Relaxed structures from a DFT study of CH3C(CH)CC(CH)CH3 adsorbed on Ru(10-11)

They can include metastable forms and reference structures, such as a clean host or a free molecule. Learned potentials proposed many of the starting structures, and made any amorphous part.

A slab (C7H8Ru56), relaxed in rev-vdW-DF2 with the first 28 atoms held:
71
Lattice="9.7555 0 0 -4.8777 9.4871 0 0 0 25" pbc="T T F"
Ru 3.493 0 6
Ru 8.371 1.355 6
Ru 3.493 2.711 6
Ru -1.385 4.066 6
Ru 3.493 5.421 6
Ru -1.385 6.777 6
Ru 3.493 8.132 6
Ru 0.866 0 6.343
Ru 5.743 1.355 6.343
Ru 0.866 2.711 6.343
Ru 5.744 4.066 6.343
Ru 0.866 5.421 6.343
Ru 5.744 6.777 6.343
Ru 0.866 8.132 6.343
Ru 7.241 0 8.058
Ru 2.363 1.355 8.058
Ru 7.241 2.711 8.058
Ru 2.363 4.066 8.058
Ru -2.515 5.421 8.058
Ru 2.363 6.777 8.058
Ru -2.515 8.132 8.058
Ru 4.614 0 8.401
Ru -0.264 1.355 8.401
Ru 4.614 2.711 8.401
Ru -0.264 4.066 8.401
Ru 4.614 5.421 8.401
Ru -0.264 6.777 8.401
Ru 4.614 8.132 8.401
Ru 1.23 0.007 10.149
Ru 1.216 2.717 10.146
Ru 1.233 5.422 10.122
Ru 1.229 8.139 10.141
Ru 6.092 1.362 10.151
Ru 6.08 4.078 10.164
Ru 6.113 6.787 10.161
Ru 3.485 1.367 10.475
Ru 8.343 2.721 10.493
Ru 3.48 4.074 10.492
Ru -1.398 5.429 10.484
Ru 3.488 6.793 10.496
Ru -1.391 8.141 10.482
Ru 3.474 9.484 10.493
Ru 0.13 4.076 12.139
Ru 0.143 6.776 12.148
Ru 5.011 0.018 12.188
Ru 0.138 1.366 12.151
Ru 5.012 2.715 12.151
Ru 4.988 5.405 12.159
Ru 5.01 8.113 12.178
Ru 7.244 1.396 12.421
Ru 2.333 2.73 12.423
Ru 7.233 4.043 12.424
Ru 2.346 5.39 12.407
Ru 2.347 0.11 12.475
Ru -2.472 6.717 12.521
Ru 2.385 8.144 12.463
C 0.491 8.022 13.736
C 5.632 7.186 13.905
C -1.968 8.298 13.928
C -0.622 8.713 14.319
H 4.956 6.479 14.431
H 1.437 8.061 14.373
C -2.902 7.46 14.609
C 4.421 0.107 15.536
H 5.416 0.573 15.55
H 3.663 0.902 15.553
C -2.559 6.778 15.907
H 6.634 5.84 16.017
H -1.485 6.552 15.964
H -0.572 8.992 16.455
H -2.818 7.432 16.757

A slab (C7H8Ru56), relaxed in rev-vdW-DF2 with the first 28 atoms held:
71
Lattice="9.7555 0 0 -4.8777 9.4871 0 0 0 25" pbc="T T F"
Ru 3.493 0 6
Ru 8.371 1.355 6
Ru 3.493 2.711 6
Ru -1.385 4.066 6
Ru 3.493 5.421 6
Ru -1.385 6.777 6
Ru 3.493 8.132 6
Ru 0.866 0 6.343
Ru 5.743 1.355 6.343
Ru 0.866 2.711 6.343
Ru 5.744 4.066 6.343
Ru 0.866 5.421 6.343
Ru 5.744 6.777 6.343
Ru 0.866 8.132 6.343
Ru 7.241 0 8.058
Ru 2.363 1.355 8.058
Ru 7.241 2.711 8.058
Ru 2.363 4.066 8.058
Ru -2.515 5.421 8.058
Ru 2.363 6.777 8.058
Ru -2.515 8.132 8.058
Ru 4.614 0 8.401
Ru -0.264 1.355 8.401
Ru 4.614 2.711 8.401
Ru -0.264 4.066 8.401
Ru 4.614 5.421 8.401
Ru -0.264 6.777 8.401
Ru 4.614 8.132 8.401
Ru 1.218 0.006 10.145
Ru 6.097 4.074 10.143
Ru 6.099 6.785 10.143
Ru 6.083 1.369 10.155
Ru 1.207 2.711 10.152
Ru 1.228 5.429 10.16
Ru 1.226 8.135 10.159
Ru 8.345 0.011 10.486
Ru 3.469 1.371 10.493
Ru 8.347 2.705 10.495
Ru 3.472 4.064 10.483
Ru -1.375 5.428 10.489
Ru 3.475 6.781 10.485
Ru -1.374 8.135 10.488
Ru 0.122 1.328 12.14
Ru 4.994 2.751 12.142
Ru 5.024 5.432 12.143
Ru 5.027 8.132 12.14
Ru 4.999 0.001 12.163
Ru 0.121 4.08 12.162
Ru 0.154 6.783 12.187
Ru 7.231 1.41 12.449
Ru 2.352 2.67 12.447
Ru 7.213 4.083 12.408
Ru -2.527 6.784 12.405
Ru -2.542 9.485 12.41
Ru 2.43 5.395 12.491
Ru 2.43 8.164 12.48
C 1.153 4.287 13.888
C 1.172 9.298 13.879
C 1.198 6.792 14.001
H 6.294 0.741 14.451
H 1.377 3.358 14.466
C 1.597 8.092 14.547
C 1.577 5.493 14.557
C 2.374 5.294 15.834
H 3.366 5.758 15.784
H 3.393 7.782 15.752
C 2.422 8.289 15.806
H 2.62 9.36 15.948
H 2.524 4.22 16.007
H 1.842 5.708 16.703
H 1.888 7.92 16.695

A slab (C7H8Ru56), relaxed in rev-vdW-DF2 with the first 28 atoms held:
71
Lattice="9.7555 0 0 -4.8777 9.4871 0 0 0 25" pbc="T T F"
Ru 3.493 0 6
Ru 8.371 1.355 6
Ru 3.493 2.711 6
Ru -1.385 4.066 6
Ru 3.493 5.421 6
Ru -1.385 6.777 6
Ru 3.493 8.132 6
Ru 0.866 0 6.343
Ru 5.743 1.355 6.343
Ru 0.866 2.711 6.343
Ru 5.744 4.066 6.343
Ru 0.866 5.421 6.343
Ru 5.744 6.777 6.343
Ru 0.866 8.132 6.343
Ru 7.241 0 8.058
Ru 2.363 1.355 8.058
Ru 7.241 2.711 8.058
Ru 2.363 4.066 8.058
Ru -2.515 5.421 8.058
Ru 2.363 6.777 8.058
Ru -2.515 8.132 8.058
Ru 4.614 0 8.401
Ru -0.264 1.355 8.401
Ru 4.614 2.711 8.401
Ru -0.264 4.066 8.401
Ru 4.614 5.421 8.401
Ru -0.264 6.777 8.401
Ru 4.614 8.132 8.401
Ru 1.219 0.005 10.149
Ru 1.238 2.722 10.127
Ru 6.114 6.781 10.144
Ru 6.1 1.358 10.157
Ru 6.106 4.077 10.157
Ru 1.234 5.419 10.165
Ru 1.247 8.148 10.164
Ru 8.364 0.029 10.466
Ru 3.475 1.361 10.489
Ru -1.39 2.732 10.496
Ru 3.475 4.062 10.453
Ru -1.397 5.417 10.496
Ru 3.472 6.799 10.473
Ru -1.394 8.141 10.467
Ru 5.024 0.004 12.149
Ru 0.125 1.356 12.142
Ru 5.005 2.724 12.135
Ru 5 5.421 12.114
Ru 0.114 6.767 12.118
Ru 5.018 8.151 12.13
Ru 0.129 4.115 12.23
Ru 2.35 0.008 12.421
Ru 7.226 1.357 12.432
Ru 2.341 2.696 12.41
Ru 7.222 4.008 12.508
Ru 2.459 5.386 12.491
Ru -2.555 6.83 12.492
Ru 2.354 8.141 12.545
C 0.192 5.596 13.819
C -2.301 5.395 14.017
C 2.37 6.842 14.12
C -1.051 5.946 14.447
C 1.517 5.747 14.46
H 6.64 5.436 14.758
H 3.231 7.011 14.789
H 1.462 3.83 15.458
C 1.843 4.848 15.634
C -1.018 6.776 15.711
H -0.169 7.474 15.708
H 2.926 4.791 15.808
H -1.948 7.346 15.835
H 1.367 5.23 16.553
H -0.912 6.109 16.584

A slab (C7H8Ru56), relaxed in rev-vdW-DF2 with the first 28 atoms held:
71
Lattice="9.7555 0 0 -4.8777 9.4871 0 0 0 25" pbc="T T F"
Ru 3.493 0 6
Ru 8.371 1.355 6
Ru 3.493 2.711 6
Ru -1.385 4.066 6
Ru 3.493 5.421 6
Ru -1.385 6.777 6
Ru 3.493 8.132 6
Ru 0.866 0 6.343
Ru 5.743 1.355 6.343
Ru 0.866 2.711 6.343
Ru 5.744 4.066 6.343
Ru 0.866 5.421 6.343
Ru 5.744 6.777 6.343
Ru 0.866 8.132 6.343
Ru 7.241 0 8.058
Ru 2.363 1.355 8.058
Ru 7.241 2.711 8.058
Ru 2.363 4.066 8.058
Ru -2.515 5.421 8.058
Ru 2.363 6.777 8.058
Ru -2.515 8.132 8.058
Ru 4.614 0 8.401
Ru -0.264 1.355 8.401
Ru 4.614 2.711 8.401
Ru -0.264 4.066 8.401
Ru 4.614 5.421 8.401
Ru -0.264 6.777 8.401
Ru 4.614 8.132 8.401
Ru 6.114 1.358 10.144
Ru 1.247 2.731 10.145
Ru 6.106 6.789 10.148
Ru 1.238 0.003 10.164
Ru 6.097 4.074 10.154
Ru 1.226 5.427 10.151
Ru 1.23 8.15 10.151
Ru 8.369 0.003 10.491
Ru 3.471 1.376 10.473
Ru -1.392 2.708 10.485
Ru 3.488 4.089 10.469
Ru -1.406 5.433 10.488
Ru 3.481 6.788 10.486
Ru -1.401 8.136 10.471
Ru 5.006 0.009 12.109
Ru 0.135 1.347 12.129
Ru 5.036 2.722 12.117
Ru 0.143 4.073 12.147
Ru 5.006 5.415 12.143
Ru 0.146 6.793 12.142
Ru 5.002 8.137 12.204
Ru 7.237 4.076 12.427
Ru 2.342 5.415 12.428
Ru -2.52 6.752 12.418
Ru 7.248 1.426 12.512
Ru 2.353 2.767 12.512
Ru 2.332 8.088 12.491
Ru -2.434 9.458 12.515
C 7.725 0.022 13.928
C 0.43 0.275 13.855
C 2.565 1.501 14.078
C 4.164 8.961 14.268
C 1.694 0.475 14.559
H 3.466 1.679 14.683
H 6.985 0.002 14.751
H 5.008 7.255 15.351
H 3.246 7.395 15.426
C 4.181 7.972 15.424
H -2.852 8.123 15.682
C -2.781 9.211 15.811
H -1.741 9.451 16.068
H 4.259 8.502 16.388
H 1.459 0.01 16.663

A slab (C7H8Ru56), relaxed in rev-vdW-DF2 with the first 28 atoms held:
71
Lattice="9.7555 0 0 -4.8777 9.4871 0 0 0 25" pbc="T T F"
Ru 3.493 0 6
Ru 8.371 1.355 6
Ru 3.493 2.711 6
Ru -1.385 4.066 6
Ru 3.493 5.421 6
Ru -1.385 6.777 6
Ru 3.493 8.132 6
Ru 0.866 0 6.343
Ru 5.743 1.355 6.343
Ru 0.866 2.711 6.343
Ru 5.744 4.066 6.343
Ru 0.866 5.421 6.343
Ru 5.744 6.777 6.343
Ru 0.866 8.132 6.343
Ru 7.241 0 8.058
Ru 2.363 1.355 8.058
Ru 7.241 2.711 8.058
Ru 2.363 4.066 8.058
Ru -2.515 5.421 8.058
Ru 2.363 6.777 8.058
Ru -2.515 8.132 8.058
Ru 4.614 0 8.401
Ru -0.264 1.355 8.401
Ru 4.614 2.711 8.401
Ru -0.264 4.066 8.401
Ru 4.614 5.421 8.401
Ru -0.264 6.777 8.401
Ru 4.614 8.132 8.401
Ru 1.197 0.016 10.109
Ru 1.21 2.724 10.092
Ru 6.119 4.083 10.139
Ru 1.2 5.423 10.095
Ru 1.238 8.12 10.135
Ru 6.095 1.359 10.16
Ru 6.106 6.789 10.154
Ru 8.345 0.002 10.479
Ru 3.47 1.356 10.516
Ru 8.342 2.712 10.47
Ru 3.482 4.078 10.509
Ru -1.402 5.435 10.473
Ru 3.477 6.758 10.508
Ru -1.401 8.162 10.504
Ru 0.129 1.361 12.142
Ru 0.188 4.076 12.129
Ru 0.173 6.754 12.135
Ru 5.044 8.161 12.14
Ru 4.997 0.004 12.225
Ru 5.045 2.718 12.18
Ru 5.02 5.425 12.215
Ru 7.264 1.347 12.43
Ru 7.294 4.079 12.415
Ru -2.508 6.763 12.419
Ru 2.355 8.16 12.421
Ru 2.324 0.007 12.538
Ru 2.297 2.7 12.503
Ru 2.361 5.443 12.543
C 3.857 2.709 13.864
C 3.913 0.216 13.956
C 3.835 5.209 13.969
C 4.323 3.942 14.429
C 3.476 1.474 14.492
H 4.009 6.048 14.66
H -0.986 8.864 14.668
H 5.812 2.973 15.676
C 5.211 3.892 15.651
H 5.884 4.76 15.686
C 2.794 1.513 15.842
H 2.122 0.654 15.971
H 2.216 2.437 15.975
H 3.558 1.465 16.639
H 4.581 3.917 16.557
